Relaxed surfaces of Ni2HfSi (Pnma)

Miller indices refer to the conventional cell with roughly a = 6.6 Å, b = 6.3 Å, c = 5.0 Å. A slab's termination, or an adsorbate's site, needn't be the most stable one. Unless it was free, the lattice is the bulk crystal's, which may come from another functional.

A (101) slab (12 Hf, 24 Ni and 12 Si atoms), relaxed in RPBE:
48
Lattice="6.3921 0 0 0 8.5869 0 0 0 26.4258" pbc="T T F"
Hf 4.794 6.844 7.763
Si 1.598 5.66 7.985
Ni 3.578 0.665 8.114
Ni 6.01 0.665 8.114
Hf 1.598 2.881 8.079
Si 4.794 2.6 8.685
Ni 3.532 4.554 8.863
Ni 6.056 4.554 8.863
Si 1.598 0.341 9.118
Ni 0.327 7.029 9.504
Ni 2.869 7.029 9.504
Ni 0.333 2.212 10.244
Ni 2.863 2.212 10.244
Si 4.794 5.972 10.292
Hf 4.794 0.253 10.39
Hf 1.598 4.964 10.763
Hf 4.794 3.564 11.544
Hf 1.598 8.409 11.869
Ni 3.529 6.389 12.138
Ni 6.06 6.389 12.138
Si 1.598 2.624 12.159
Ni 3.528 1.509 12.866
Ni 6.06 1.509 12.866
Si 4.794 8.161 13.068
Si 1.598 6.042 13.358
Ni 0.332 4.108 13.56
Ni 2.864 4.108 13.56
Si 4.794 2.992 14.267
Ni 0.333 7.814 14.288
Ni 2.864 7.814 14.288
Hf 4.794 5.794 14.557
Hf 1.598 2.052 14.882
Hf 4.794 0.652 15.662
Hf 1.598 5.363 16.036
Si 1.598 8.231 16.134
Ni 3.529 3.405 16.182
Ni 6.059 3.405 16.182
Ni 3.523 7.174 16.922
Ni 6.065 7.174 16.922
Si 4.794 5.275 17.308
Ni 0.336 1.062 17.563
Ni 2.86 1.062 17.563
Si 1.598 3.016 17.741
Hf 4.794 2.735 18.347
Ni 0.382 4.951 18.312
Ni 2.814 4.951 18.312
Si 4.794 8.543 18.441
Hf 1.598 7.359 18.663

A (101) slab with H added as an adsorbate (1 H, 12 Hf, 24 Ni and 12 Si atoms), relaxed in RPBE with the first 24 atoms held:
49
Lattice="6.3921 0 0 0 8.5869 0 0 0 26.4258" pbc="T T F"
Hf 4.794 6.844 6.513
Si 1.598 5.66 6.735
Hf 1.598 2.881 6.829
Ni 3.578 0.665 6.864
Ni 6.01 0.665 6.864
Si 4.794 2.6 7.435
Ni 3.532 4.554 7.613
Ni 6.056 4.554 7.613
Si 1.598 0.341 7.868
Ni 0.327 7.029 8.254
Ni 2.869 7.029 8.254
Ni 0.333 2.212 8.994
Ni 2.863 2.212 8.994
Si 4.794 5.972 9.042
Hf 4.794 0.253 9.14
Hf 1.598 4.964 9.513
Hf 4.794 3.564 10.294
Hf 1.598 8.409 10.619
Si 1.598 2.624 10.909
Ni 3.529 6.389 10.888
Ni 6.06 6.389 10.888
Ni 3.528 1.509 11.616
Ni 6.06 1.509 11.616
Si 4.794 8.161 11.818
Si 1.598 6.041 12.099
Ni 0.331 4.106 12.321
Ni 2.865 4.106 12.321
Si 4.794 2.991 13.032
Ni 0.33 7.808 13.036
Ni 2.866 7.808 13.036
Hf 4.794 5.794 13.317
Hf 1.598 2.045 13.618
Hf 4.794 0.641 14.416
Hf 1.598 5.366 14.762
Si 1.598 8.227 14.871
Ni 3.522 3.417 14.96
Ni 6.066 3.417 14.96
Ni 3.519 7.152 15.663
Ni 6.069 7.152 15.663
Si 4.794 5.272 16.099
Ni 0.332 1.046 16.306
Ni 2.864 1.046 16.306
Si 1.598 2.979 16.45
Hf 4.794 2.706 17.111
Ni 0.382 4.907 17.096
Ni 2.814 4.907 17.096
Si 4.794 8.504 17.207
Hf 1.598 7.433 17.406
H 1.598 5.412 18.167

A (101) slab with H added as an adsorbate (1 H, 12 Hf, 24 Ni and 12 Si atoms), relaxed in RPBE with the first 24 atoms held:
49
Lattice="6.3921 0 0 0 8.5869 0 0 0 26.4258" pbc="T T F"
Hf 4.794 6.844 6.513
Si 1.598 5.66 6.735
Hf 1.598 2.881 6.829
Ni 3.578 0.665 6.864
Ni 6.01 0.665 6.864
Si 4.794 2.6 7.435
Ni 3.532 4.554 7.613
Ni 6.056 4.554 7.613
Si 1.598 0.341 7.868
Ni 0.327 7.029 8.254
Ni 2.869 7.029 8.254
Ni 0.333 2.212 8.994
Ni 2.863 2.212 8.994
Si 4.794 5.972 9.042
Hf 4.794 0.253 9.14
Hf 1.598 4.964 9.513
Hf 4.794 3.564 10.294
Hf 1.598 8.409 10.619
Si 1.598 2.624 10.909
Ni 3.529 6.389 10.888
Ni 6.06 6.389 10.888
Ni 3.528 1.509 11.616
Ni 6.06 1.509 11.616
Si 4.794 8.161 11.818
Si 1.596 6.036 12.12
Ni 0.331 4.098 12.303
Ni 2.864 4.1 12.311
Si 4.794 2.989 13.02
Ni 0.335 7.82 13.038
Ni 2.861 7.823 13.039
Hf 4.803 5.791 13.271
Hf 1.599 2.041 13.633
Hf 4.807 0.647 14.415
Hf 1.622 5.358 14.791
Ni 3.52 3.405 14.942
Ni 6.048 3.375 14.945
Si 1.586 8.216 14.894
Ni 3.523 7.16 15.687
Ni 6.059 7.153 15.696
Si 4.768 5.259 15.99
Ni 0.339 1.032 16.345
Ni 2.85 1.06 16.296
Si 1.565 3.005 16.467
Ni 0.379 4.943 16.998
Hf 4.73 2.768 17.157
Ni 2.877 4.859 17.201
Si 4.767 8.569 17.172
Hf 1.636 7.304 17.41
H 3.645 4.015 18.382

A (101) slab with H added as an adsorbate (1 H, 12 Hf, 24 Ni and 12 Si atoms), relaxed in RPBE with the first 24 atoms held:
49
Lattice="6.3921 0 0 0 8.5869 0 0 0 26.4258" pbc="T T F"
Hf 4.794 6.844 6.513
Si 1.598 5.66 6.735
Hf 1.598 2.881 6.829
Ni 3.578 0.665 6.864
Ni 6.01 0.665 6.864
Si 4.794 2.6 7.435
Ni 3.532 4.554 7.613
Ni 6.056 4.554 7.613
Si 1.598 0.341 7.868
Ni 0.327 7.029 8.254
Ni 2.869 7.029 8.254
Ni 0.333 2.212 8.994
Ni 2.863 2.212 8.994
Si 4.794 5.972 9.042
Hf 4.794 0.253 9.14
Hf 1.598 4.964 9.513
Hf 4.794 3.564 10.294
Hf 1.598 8.409 10.619
Si 1.598 2.624 10.909
Ni 3.529 6.389 10.888
Ni 6.06 6.389 10.888
Ni 3.528 1.509 11.616
Ni 6.06 1.509 11.616
Si 4.794 8.161 11.818
Si 1.598 6.042 12.107
Ni 0.33 4.107 12.305
Ni 2.866 4.107 12.305
Si 4.794 2.983 13.016
Ni 0.329 7.809 13.044
Ni 2.867 7.809 13.044
Hf 4.794 5.787 13.306
Hf 1.598 2.054 13.623
Hf 4.794 0.644 14.432
Hf 1.598 5.365 14.776
Ni 3.527 3.393 14.928
Ni 6.061 3.393 14.928
Si 1.598 8.253 14.884
Ni 3.522 7.175 15.656
Ni 6.066 7.175 15.656
Si 4.794 5.292 16.065
Ni 0.315 1.046 16.356
Ni 2.881 1.046 16.356
Si 1.598 2.999 16.477
Ni 0.385 4.941 17.048
Ni 2.811 4.941 17.048
Hf 4.794 2.772 17.074
Si 4.794 8.5 17.221
Hf 1.598 7.345 17.396
H 4.794 7.901 18.624

A (101) slab with CO added as an adsorbate (1 C, 12 Hf, 24 Ni, 1 O and 12 Si atoms), relaxed in RPBE with the first 24 atoms held:
50
Lattice="6.3921 0 0 0 8.5869 0 0 0 26.4258" pbc="T T F"
Hf 4.794 6.844 6.513
Si 1.598 5.66 6.735
Hf 1.598 2.881 6.829
Ni 3.578 0.665 6.864
Ni 6.01 0.665 6.864
Si 4.794 2.6 7.435
Ni 3.532 4.554 7.613
Ni 6.056 4.554 7.613
Si 1.598 0.341 7.868
Ni 0.327 7.029 8.254
Ni 2.869 7.029 8.254
Ni 0.333 2.212 8.994
Ni 2.863 2.212 8.994
Si 4.794 5.972 9.042
Hf 4.794 0.253 9.14
Hf 1.598 4.964 9.513
Hf 4.794 3.564 10.294
Hf 1.598 8.409 10.619
Si 1.598 2.624 10.909
Ni 3.529 6.389 10.888
Ni 6.06 6.389 10.888
Ni 3.528 1.509 11.616
Ni 6.06 1.509 11.616
Si 4.794 8.161 11.818
Si 1.599 6.039 12.106
Ni 0.329 4.105 12.317
Ni 2.866 4.106 12.317
Si 4.793 2.995 13.031
Ni 0.331 7.811 13.035
Ni 2.867 7.812 13.041
Hf 4.796 5.798 13.318
Hf 1.602 2.034 13.6
Hf 4.805 0.635 14.405
Hf 1.597 5.392 14.76
Si 1.587 8.22 14.881
Ni 3.523 3.449 14.959
Ni 6.061 3.445 14.959
Ni 3.522 7.168 15.677
Ni 6.071 7.166 15.715
Si 4.786 5.277 16.119
Ni 2.869 1.1 16.241
Ni 0.318 1.075 16.288
Si 1.585 2.975 16.355
Hf 4.793 2.735 17.131
Ni 0.378 4.831 17.176
Ni 2.799 4.828 17.174
Si 4.768 8.553 17.194
Hf 1.653 7.629 17.496
C 1.577 5.504 18.429
O 1.605 6.427 19.312

A (101) slab with CO added as an adsorbate (1 C, 12 Hf, 24 Ni, 1 O and 12 Si atoms), relaxed in RPBE with the first 24 atoms held:
50
Lattice="6.3921 0 0 0 8.5869 0 0 0 26.4258" pbc="T T F"
Hf 4.794 6.844 6.513
Si 1.598 5.66 6.735
Hf 1.598 2.881 6.829
Ni 3.578 0.665 6.864
Ni 6.01 0.665 6.864
Si 4.794 2.6 7.435
Ni 3.532 4.554 7.613
Ni 6.056 4.554 7.613
Si 1.598 0.341 7.868
Ni 0.327 7.029 8.254
Ni 2.869 7.029 8.254
Ni 0.333 2.212 8.994
Ni 2.863 2.212 8.994
Si 4.794 5.972 9.042
Hf 4.794 0.253 9.14
Hf 1.598 4.964 9.513
Hf 4.794 3.564 10.294
Hf 1.598 8.409 10.619
Si 1.598 2.624 10.909
Ni 3.529 6.389 10.888
Ni 6.06 6.389 10.888
Ni 3.528 1.509 11.616
Ni 6.06 1.509 11.616
Si 4.794 8.161 11.818
Si 1.604 6.035 12.125
Ni 0.332 4.104 12.306
Ni 2.868 4.09 12.301
Si 4.815 2.986 13.03
Ni 0.33 7.818 13.032
Ni 2.858 7.825 13.039
Hf 4.775 5.788 13.262
Hf 1.587 2.036 13.624
Hf 4.793 0.64 14.425
Hf 1.559 5.363 14.797
Ni 3.528 3.376 14.924
Si 1.584 8.215 14.888
Ni 6.065 3.401 14.994
Ni 3.511 7.155 15.7
Ni 6.056 7.152 15.702
Si 4.796 5.253 15.97
Ni 2.843 1.026 16.321
Ni 0.323 1.054 16.317
Si 1.631 2.995 16.449
Ni 2.806 4.943 16.997
Hf 4.746 2.721 17.123
Si 4.787 8.537 17.202
Ni 0.292 4.842 17.259
Hf 1.571 7.353 17.416
C 6.255 4.62 18.962
O 6.037 4.518 20.108

A (101) slab with CO added as an adsorbate (1 C, 12 Hf, 24 Ni, 1 O and 12 Si atoms), relaxed in RPBE with the first 24 atoms held:
50
Lattice="6.3921 0 0 0 8.5869 0 0 0 26.4258" pbc="T T F"
Hf 4.794 6.844 6.513
Si 1.598 5.66 6.735
Hf 1.598 2.881 6.829
Ni 3.578 0.665 6.864
Ni 6.01 0.665 6.864
Si 4.794 2.6 7.435
Ni 3.532 4.554 7.613
Ni 6.056 4.554 7.613
Si 1.598 0.341 7.868
Ni 0.327 7.029 8.254
Ni 2.869 7.029 8.254
Ni 0.333 2.212 8.994
Ni 2.863 2.212 8.994
Si 4.794 5.972 9.042
Hf 4.794 0.253 9.14
Hf 1.598 4.964 9.513
Hf 4.794 3.564 10.294
Hf 1.598 8.409 10.619
Si 1.598 2.624 10.909
Ni 3.529 6.389 10.888
Ni 6.06 6.389 10.888
Ni 3.528 1.509 11.616
Ni 6.06 1.509 11.616
Si 4.794 8.161 11.818
Si 1.605 6.036 12.122
Ni 0.333 4.105 12.308
Ni 2.868 4.093 12.302
Si 4.814 2.991 13.029
Ni 0.332 7.818 13.031
Ni 2.859 7.825 13.046
Hf 4.78 5.793 13.273
Hf 1.593 2.027 13.62
Hf 4.809 0.639 14.416
Hf 1.566 5.366 14.795
Ni 3.525 3.378 14.918
Si 1.571 8.203 14.901
Ni 6.063 3.401 14.993
Ni 3.514 7.159 15.681
Ni 6.056 7.162 15.722
Si 4.785 5.257 15.989
Ni 0.316 1.041 16.34
Ni 2.837 1.062 16.269
Si 1.602 2.995 16.442
Ni 2.808 4.923 16.999
Hf 4.746 2.734 17.114
Ni 0.314 4.879 17.195
Si 4.734 8.556 17.178
Hf 1.627 7.452 17.496
C 0.524 5.602 18.785
O 0.911 6.568 19.452
